Relaxed structures: P63/mmc Ti(10-11) on Fm-3m MgS(100)

7 cells of Ti(10-11) on 8 of MgS(100), with [10-1-2] along [010]; the film is strained by +1.0% and −2.0% in the plane and +0.6% along its normal. The learned potential PET-MAD placed the film on the substrate, for up to three pairs of terminations. DFT then relaxed up to 6 Å on each side of the interface, with the rest of the substrate held and the rest of the film rigid, and the same atoms of each slab alone.

The interface (Mg56S56Ti84), relaxed in r2SCAN+rVV10:
196
Lattice="-7.3259 7.3259 0 -3.6629 -10.9889 0 0 0 43.2" pbc="T T F"
S -5.496 -5.498 7.066
S -1.833 -5.498 7.066
S -9.159 -1.835 7.066
S -5.496 -1.835 7.066
S -1.833 -1.835 7.066
S -5.496 1.828 7.066
S -1.833 1.828 7.066
S -5.496 5.491 7.066
Mg -3.666 -7.327 7.25
Mg -7.329 -3.664 7.25
Mg -3.666 -3.664 7.25
Mg -7.329 -0.001 7.25
Mg -3.666 -0.001 7.25
Mg -0.003 -0.001 7.25
Mg -7.329 3.662 7.25
Mg -3.666 3.662 7.25
Mg -5.495 -5.495 9.678
Mg -1.832 -5.495 9.678
Mg -9.158 -1.832 9.678
Mg -5.495 -1.832 9.678
Mg -1.832 -1.832 9.678
Mg -5.495 1.831 9.678
Mg -1.832 1.831 9.678
Mg -5.495 5.494 9.678
S -3.664 -7.329 9.758
S -7.327 -3.666 9.758
S -3.664 -3.666 9.758
S -7.327 -0.003 9.758
S -3.664 -0.003 9.758
S -0.001 -0.003 9.758
S -7.327 3.66 9.758
S -3.664 3.66 9.758
Mg -3.663 -7.326 12.322
S -5.494 -5.494 12.322
S -1.832 -5.494 12.322
Mg -7.326 -3.663 12.322
Mg -3.663 -3.663 12.322
S -9.157 -1.831 12.322
S -5.494 -1.831 12.322
S -1.832 -1.831 12.322
Mg -7.326 0 12.322
Mg -3.663 0 12.322
Mg 0 0 12.322
S -5.494 1.832 12.322
S -1.832 1.832 12.322
Mg -7.326 3.663 12.322
Mg -3.663 3.663 12.322
S -5.494 5.494 12.322
S -3.663 -7.326 14.912
Mg -5.494 -5.494 14.912
Mg -1.832 -5.494 14.912
S -7.326 -3.663 14.912
S -3.663 -3.663 14.912
Mg -9.157 -1.831 14.912
Mg -5.494 -1.831 14.912
Mg -1.832 -1.831 14.912
S -7.326 0 14.912
S -3.663 0 14.912
S 0 0 14.912
Mg -5.494 1.832 14.912
Mg -1.832 1.832 14.912
S -7.326 3.663 14.912
S -3.663 3.663 14.912
Mg -5.494 5.494 14.912
Mg -3.663 -7.326 17.502
S -5.494 -5.494 17.502
S -1.832 -5.494 17.502
Mg -7.326 -3.663 17.502
Mg -3.663 -3.663 17.502
S -9.157 -1.831 17.502
S -5.494 -1.831 17.502
S -1.832 -1.831 17.502
Mg -7.326 0 17.502
Mg -3.663 0 17.502
Mg 0 0 17.502
S -5.494 1.832 17.502
S -1.832 1.832 17.502
Mg -7.326 3.663 17.502
Mg -3.663 3.663 17.502
S -5.494 5.494 17.502
S -3.672 -7.296 20.08
Mg -1.837 -5.513 20.141
S -7.324 -3.665 20.072
S -3.646 -3.664 20.118
Mg -9.171 -1.819 20.09
Mg -5.483 -1.834 20.127
Mg -1.829 -1.816 20.149
S -7.323 0.008 20.096
S -3.671 -0.008 20.083
Mg -5.517 1.83 20.134
Mg -1.819 1.818 20.084
S -7.352 3.653 20.107
S -3.674 3.657 20.099
Mg -5.491 5.476 20.139
S -7.32 7.292 20.08
Mg -5.509 -5.488 20.151
Mg -7.341 -3.582 22.546
Mg -3.788 -7.403 22.598
Mg -3.635 -3.654 22.611
Mg -10.855 -3.546 22.614
Mg -7.324 -0.158 22.63
Mg -3.7 0.1 22.583
S -1.818 1.809 22.64
Mg -3.703 3.5 22.613
Mg -7.347 3.686 22.593
S -9.169 -1.807 22.652
S -5.417 -1.834 22.817
S -5.597 1.8 22.848
S -5.485 5.456 22.837
S -5.533 -5.475 22.855
S -1.908 -5.504 22.947
S -1.765 -1.795 22.934
Ti -7.373 -5.529 24.752
Ti -5.645 -3.548 24.802
Ti -3.646 -1.608 24.795
Ti -1.682 0.376 24.834
Ti -7.433 1.6 24.781
Ti -5.559 3.548 24.847
Ti -3.821 -5.603 24.902
Ti -9.469 -0.313 24.921
Ti -1.725 -3.574 24.982
Ti -7.032 5.772 24.956
Ti -5.759 -7.868 25.105
Ti -8.58 -2.958 25.123
Ti -6.372 -0.984 25.3
Ti -4.398 1.074 25.256
Ti -10.745 -3.029 26.846
Ti -5.789 -5.733 26.982
Ti -3.805 -3.538 26.983
Ti -1.71 -1.472 26.961
Ti -1.915 -5.59 27.143
Ti -8.745 -4.981 27.131
Ti -8.446 -1.016 27.116
Ti -6.378 1.169 27.118
Ti -4.272 3.298 27.06
Ti -3.857 -7.648 27.235
Ti -7.122 3.828 27.224
Ti -6.566 -3.04 27.333
Ti -4.446 -0.864 27.366
Ti -2.395 1.278 27.358
Ti -6.027 -7.566 29.217
Ti -3.977 -5.492 29.186
Ti -1.913 -3.429 29.16
Ti -8.739 -2.931 29.167
Ti -6.61 -0.815 29.227
Ti -4.504 1.311 29.243
Ti -7.153 5.99 29.168
Ti -4.132 -9.576 29.571
Ti -6.748 -4.867 29.571
Ti -4.655 -2.773 29.571
Ti -2.562 -0.68 29.571
Ti -9.364 -0.157 29.571
Ti -7.271 1.936 29.571
Ti -5.178 4.029 29.571
Ti -4.218 -7.393 31.424
Ti -2.125 -5.3 31.424
Ti -8.927 -4.777 31.424
Ti -6.834 -2.684 31.424
Ti -4.741 -0.591 31.424
Ti -2.648 1.502 31.424
Ti -7.357 4.119 31.424
Ti -6.952 -6.752 31.81
Ti -4.859 -4.659 31.81
Ti -2.766 -2.566 31.81
Ti -9.569 -2.043 31.81
Ti -0.673 -0.473 31.81
Ti -7.475 0.05 31.81
Ti -5.382 2.143 31.81
Ti -4.449 -9.258 33.632
Ti -7.065 -4.548 33.632
Ti -4.972 -2.455 33.632
Ti -2.879 -0.362 33.632
Ti -9.681 0.161 33.632
Ti -7.588 2.255 33.632
Ti -5.495 4.348 33.632
Ti -5.064 -6.539 34.087
Ti -2.97 -4.446 34.087
Ti -9.773 -3.922 34.087
Ti -0.877 -2.352 34.087
Ti -7.68 -1.829 34.087
Ti -5.587 0.264 34.087
Ti -3.494 2.357 34.087
Ti -7.339 -6.365 35.721
Ti -5.246 -4.272 35.721
Ti -3.153 -2.178 35.721
Ti -9.955 -1.655 35.721
Ti -1.06 -0.085 35.721
Ti -7.862 0.438 35.721
Ti -5.769 2.531 35.721
Ti -5.348 -8.344 36.133
Ti -3.255 -6.25 36.133
Ti -7.964 -3.634 36.133
Ti -5.871 -1.541 36.133
Ti -3.778 0.552 36.133
Ti -8.487 3.168 36.133
Ti -6.394 5.262 36.133

The strained slab of P63/mmc Ti(10-11) alone (Ti84), relaxed in r2SCAN+rVV10:
84
Lattice="-7.3259 7.3259 0 -3.6629 -10.9889 0 0 0 25.6" pbc="T T F"
Ti -3.103 -8.521 7.106
Ti -7.813 -5.904 7.108
Ti -5.721 -3.813 7.105
Ti -3.627 -1.719 7.108
Ti -1.533 0.375 7.107
Ti -8.338 0.897 7.107
Ti -6.244 2.992 7.107
Ti -5.796 -7.951 7.522
Ti -3.703 -5.858 7.522
Ti -1.61 -3.765 7.524
Ti -8.412 -3.241 7.521
Ti -6.321 -1.151 7.522
Ti -4.226 0.945 7.522
Ti -6.844 5.653 7.523
Ti -5.965 -5.667 9.237
Ti -3.872 -3.57 9.237
Ti -10.675 -3.048 9.237
Ti -1.78 -1.477 9.237
Ti -8.58 -0.955 9.237
Ti -6.489 1.14 9.235
Ti -4.397 3.231 9.236
Ti -3.979 -7.686 9.654
Ti -1.888 -5.592 9.655
Ti -8.69 -5.068 9.655
Ti -6.598 -2.978 9.654
Ti -4.506 -0.882 9.655
Ti -2.411 1.213 9.655
Ti -7.121 3.828 9.655
Ti -6.157 -7.594 11.492
Ti -4.065 -5.501 11.492
Ti -1.972 -3.408 11.492
Ti -8.774 -2.885 11.492
Ti -6.681 -0.792 11.492
Ti -4.588 1.302 11.492
Ti -7.204 6.011 11.492
Ti -4.185 -9.585 11.874
Ti -6.802 -4.876 11.874
Ti -4.708 -2.783 11.874
Ti -2.615 -0.69 11.874
Ti -9.418 -0.166 11.874
Ti -7.325 1.927 11.874
Ti -5.232 4.02 11.874
Ti -4.271 -7.403 13.727
Ti -2.178 -5.31 13.727
Ti -8.981 -4.786 13.727
Ti -6.888 -2.693 13.727
Ti -4.795 -0.6 13.727
Ti -2.701 1.493 13.727
Ti -7.411 4.109 13.727
Ti -7.006 -6.762 14.113
Ti -4.913 -4.669 14.113
Ti -2.82 -2.576 14.113
Ti -9.622 -2.052 14.113
Ti -0.726 -0.482 14.113
Ti -7.529 0.041 14.113
Ti -5.436 2.134 14.113
Ti -4.502 -9.267 15.935
Ti -2.409 -7.174 15.935
Ti -7.119 -4.557 15.935
Ti -5.025 -2.464 15.935
Ti -2.932 -0.371 15.935
Ti -7.642 2.245 15.935
Ti -5.549 4.338 15.935
Ti -5.117 -6.548 16.39
Ti -3.024 -4.455 16.39
Ti -9.827 -3.932 16.39
Ti -0.931 -2.362 16.39
Ti -7.734 -1.839 16.39
Ti -5.641 0.255 16.39
Ti -3.547 2.348 16.39
Ti -7.392 -6.374 18.024
Ti -5.299 -4.281 18.024
Ti -3.206 -2.188 18.024
Ti -10.009 -1.665 18.024
Ti -1.113 -0.095 18.024
Ti -7.916 0.429 18.024
Ti -5.823 2.522 18.024
Ti -5.401 -8.353 18.436
Ti -3.308 -6.26 18.436
Ti -8.018 -3.644 18.436
Ti -5.925 -1.55 18.436
Ti -3.832 0.543 18.436
Ti -8.541 3.159 18.436
Ti -6.448 5.252 18.436
